Relaxed point defects in Ti8C2N (C2/m)

Each is one defect in a periodic cell, named by the atoms that it adds and removes. Nearby atoms may have rearranged, and its site needn't be the most stable one. Unless it was free, the lattice is the bulk crystal's, which may come from another functional.

Cd in place of one Ti atom (C12CdN6Ti47), relaxed in r2SCAN:
66
Lattice="9.5002 0 0.0091 -4.6342 -3.5409 -9.074 0.1159 7.0819 -9.0695" pbc="T T T"
Ti -0.761 3.478 -17.011
C 1.307 3.553 -17.002
Ti 3.334 3.588 -16.957
Ti -2.92 3.381 -14.757
C -0.882 3.536 -14.762
Ti -0.751 1.457 -14.706
Ti 3.896 2.075 -14.678
Ti 1.229 3.562 -14.727
N 0.178 -0.001 -13.593
N 4.921 3.533 -13.596
C -3.523 -0.006 -12.462
Ti 3.879 -0.029 -12.458
Ti 1.202 1.463 -12.52
Ti 5.863 2.07 -12.484
Ti -0.875 3.497 -12.493
C 1.23 3.539 -12.466
Ti 5.944 5.01 -12.533
Ti 1.125 5.616 -12.517
Ti -1.487 0.052 -12.417
Ti 3.266 3.601 -12.414
Ti 6.516 3.462 -10.252
Ti 3.931 -2.106 -10.174
Ti 1.8 -0.072 -10.242
C 3.841 -0.021 -10.181
Ti 5.928 0.036 -10.218
Ti -0.815 1.448 -10.183
C -0.945 3.505 -10.221
Ti 1.155 3.559 -10.215
Ti 3.899 5.013 -10.168
Ti 8.519 5.56 -10.221
Ti -0.876 -1.46 -10.123
Ti 3.839 2.08 -10.136
N 0.03 6.948 -9.163
N 0.143 0.011 -9.061
N 4.851 3.563 -9.076
Ti 1.09 -1.446 -7.961
C 5.919 0.152 -7.953
Ti 1.155 1.483 -7.992
Ti 5.899 5.018 -7.996
Ti 1.015 5.632 -7.982
Ti 3.822 0.012 -7.927
Ti -1.521 0.18 -7.891
Ti 5.805 2.16 -7.943
Ti -0.94 3.49 -7.938
C 1.16 3.562 -7.933
Ti 3.196 3.649 -7.878
Cd -3.389 -2.031 -7.811
Ti 1.731 -0.054 -5.715
C 3.774 -0.008 -5.691
Ti 6.474 3.483 -5.704
C 8.508 3.536 -5.66
Ti 1.105 3.585 -5.659
Ti 3.852 -2.092 -5.626
Ti -0.954 -1.468 -5.627
Ti 5.864 0.078 -5.624
Ti -0.88 1.463 -5.623
Ti 3.79 2.08 -5.597
N 0.065 -0.007 -4.542
Ti 3.753 -0.018 -3.395
C 5.854 0.004 -3.385
Ti 7.894 0.072 -3.358
Ti 1.073 1.455 -3.424
Ti 5.757 2.087 -3.418
Ti 1.629 -0.069 -1.179
C 3.678 0.01 -1.124
Ti 5.789 0.032 -1.14

Cd in place of one C atom (C11CdN6Ti48, net moment 0.8 μB), relaxed in r2SCAN:
66
Lattice="9.5002 0 0.0091 -4.6342 -3.5409 -9.074 0.1159 7.0819 -9.0695" pbc="T T T"
Ti -0.882 3.58 -17.166
C 1.171 3.482 -16.853
Ti 3.283 3.604 -16.923
Ti 0.216 1.597 -15.023
Ti -3.086 4.123 -14.809
Cd -2.168 1.826 -14.726
Ti 3.892 2.099 -14.67
Ti 1.453 3.824 -14.635
N 0.321 0.036 -13.62
N 4.877 3.626 -13.591
C -3.48 0.042 -12.47
Ti -1.413 0.15 -12.485
Ti 1.305 1.5 -12.513
Ti 5.808 2.134 -12.496
Ti 1.14 5.648 -12.484
Ti 3.92 -0.022 -12.448
C 1.198 3.562 -12.435
Ti 3.249 3.636 -12.38
Ti 5.869 5.062 -12.442
Ti -0.886 3.544 -12.341
Ti 6.521 3.44 -10.285
Ti 3.86 -2.067 -10.151
Ti -0.883 -1.433 -10.188
Ti 1.782 -0.015 -10.231
C 3.813 0.007 -10.206
Ti 5.928 0.037 -10.21
Ti -0.838 1.448 -10.169
Ti 3.863 2.085 -10.156
C -0.932 3.527 -10.194
Ti 1.178 3.57 -10.178
Ti 3.891 5.025 -10.154
Ti 8.57 5.613 -10.114
N 4.813 -3.535 -9.066
N 0.107 -0.016 -9.06
N 4.871 3.545 -9.099
Ti 6.036 4.977 -8.166
Ti 5.818 -2.041 -8.047
Ti 1.059 -1.48 -7.96
Ti 1.114 1.474 -8.013
Ti 5.856 2.084 -7.999
Ti -0.892 3.493 -7.964
Ti 1.036 5.654 -7.994
Ti -1.551 -0.048 -7.854
Ti 3.822 0.047 -7.939
C 5.904 0.027 -7.941
C 1.205 3.564 -7.915
Ti 3.263 3.593 -7.861
Ti 1.722 0.073 -5.713
C 3.752 0.091 -5.665
Ti 1.046 3.27 -5.66
Ti 6.591 3.286 -5.716
C 8.548 3.535 -5.67
Ti 3.756 -1.99 -5.572
Ti -0.839 -1.427 -5.61
Ti 5.856 0.013 -5.648
Ti -0.891 1.42 -5.612
Ti 3.879 2.16 -5.591
N 0.071 0.001 -4.501
C 5.852 0.034 -3.368
Ti 3.751 0.057 -3.374
Ti 1.056 1.492 -3.428
Ti 5.813 2.093 -3.392
Ti 7.888 -0.02 -3.347
Ti 1.628 -0.022 -1.188
C 3.678 0.025 -1.163
Ti 5.802 0.046 -1.124

Cd in place of one N atom (C12CdN5Ti48, net moment 0.7 μB), relaxed in r2SCAN:
66
Lattice="9.5002 0 0.0091 -4.6342 -3.5409 -9.074 0.1159 7.0819 -9.0695" pbc="T T T"
Ti -0.713 3.262 -17.051
Ti 3.227 3.041 -17.016
C 1.302 3.481 -17.022
Ti -2.985 3.579 -14.844
C -0.937 3.552 -14.83
Ti -0.876 1.444 -14.668
Ti 3.919 2.052 -14.691
Ti 1.203 3.432 -14.725
N 4.878 3.531 -13.628
Ti 5.924 2.049 -12.553
C -3.521 -0.027 -12.454
Ti 3.871 0.022 -12.484
Ti 1.098 1.443 -12.547
Ti -0.899 3.545 -12.513
C 1.208 3.523 -12.483
Ti 5.823 4.97 -12.531
Ti 1.197 5.597 -12.498
Ti -1.49 -0.102 -12.426
Ti 3.243 3.404 -12.416
Ti 3.588 -2.03 -10.341
Ti 1.776 0.129 -10.293
Ti 6.518 3.606 -10.26
Ti -0.788 -1.446 -10.172
Ti 5.91 -0.075 -10.184
C 3.811 -0.012 -10.205
Ti -0.871 1.48 -10.221
Ti 3.907 2.071 -10.193
C -0.945 3.535 -10.248
Ti 1.159 3.503 -10.24
Ti 3.814 4.978 -10.172
Ti -0.852 5.582 -10.241
N 0.162 0.044 -9.101
N 4.838 3.503 -9.111
Cd 4.807 -2.228 -7.972
Ti 1.073 -1.52 -8.002
Ti 1.121 1.463 -8.003
Ti 5.816 2.047 -8.017
Ti -0.931 3.516 -7.961
Ti 5.719 4.907 -7.969
Ti 1.178 5.558 -8.016
Ti -2.273 -1.811 -7.886
C 5.995 -0.024 -7.92
Ti 3.751 0.193 -7.948
Ti -1.436 0.309 -7.875
Ti 3.197 3.442 -7.89
C 1.161 3.534 -7.94
Ti 6.458 3.577 -5.752
Ti 5.841 -0.066 -5.677
C 3.738 -0.023 -5.699
Ti 1.701 0.112 -5.723
Ti 1.1 3.505 -5.658
C 8.503 3.531 -5.67
Ti -0.836 -1.466 -5.629
Ti 3.85 2.064 -5.63
Ti 3.612 -2.095 -5.542
Ti -0.939 1.483 -5.535
N 0.082 -0.015 -4.517
N 4.806 3.512 -4.549
Ti 5.824 2.041 -3.472
Ti 7.869 -0.157 -3.38
Ti 3.726 0.013 -3.405
C 5.834 -0.036 -3.417
Ti 0.983 1.434 -3.368
Ti 5.764 -0.128 -1.176
C 3.641 0.003 -1.142
Ti 1.607 0.105 -1.115
